Relaxed structures from a DFT study of these cases:
- the reaction La* + 3 F* → La vacancy + LaF3(g) at a top La atom (originally bonded to 9 F) on LaF3(0001)
- the reaction La* + 3 F* + 2 NMe3(g) → La vacancy + LaF3(NMe3)2(g) at a top La atom (originally bonded to 9 F) on LaF3(0001)
- the etch reaction LaF3(s) + 2 NMe3(g) → LaF3(NMe3)2(g) of bulk LaF3 (P-3c1)
- a top La atom (originally bonded to 9 F) carrying 1 NMe3 on LaF3(0001)

They can include metastable forms and reference structures, such as a clean host or a free molecule. Learned potentials proposed many of the starting structures, and made any amorphous part.

A molecule (C6F3H18LaN2), relaxed in r2SCAN+rVV10:
30
C6F3H18LaN2
La -0.189 -0.761 0.551
F -0.834 -0.759 -1.534
F 0.884 0.934 1.413
F -0.58 -2.493 1.771
N 2.184 -1.086 -0.648
C 2.347 0.135 -1.441
C 2.15 -2.264 -1.513
C 3.24 -1.192 0.359
H 3.299 0.129 -1.991
H 1.525 0.208 -2.153
H 2.326 0.998 -0.774
H 3.089 -2.379 -2.074
H 1.999 -3.16 -0.909
H 1.324 -2.166 -2.217
H 4.235 -1.253 -0.105
H 3.086 -2.09 0.96
H 3.202 -0.318 1.01
N -2.211 0.998 0.714
C -2.365 1.472 2.089
C -1.779 2.09 -0.162
C -3.447 0.396 0.214
H -1.412 1.872 2.437
H -2.659 0.642 2.734
H -3.133 2.255 2.162
H -2.525 2.897 -0.191
H -1.635 1.701 -1.171
H -0.834 2.49 0.208
H -4.269 1.125 0.187
H -3.742 -0.43 0.864
H -3.276 0.012 -0.792
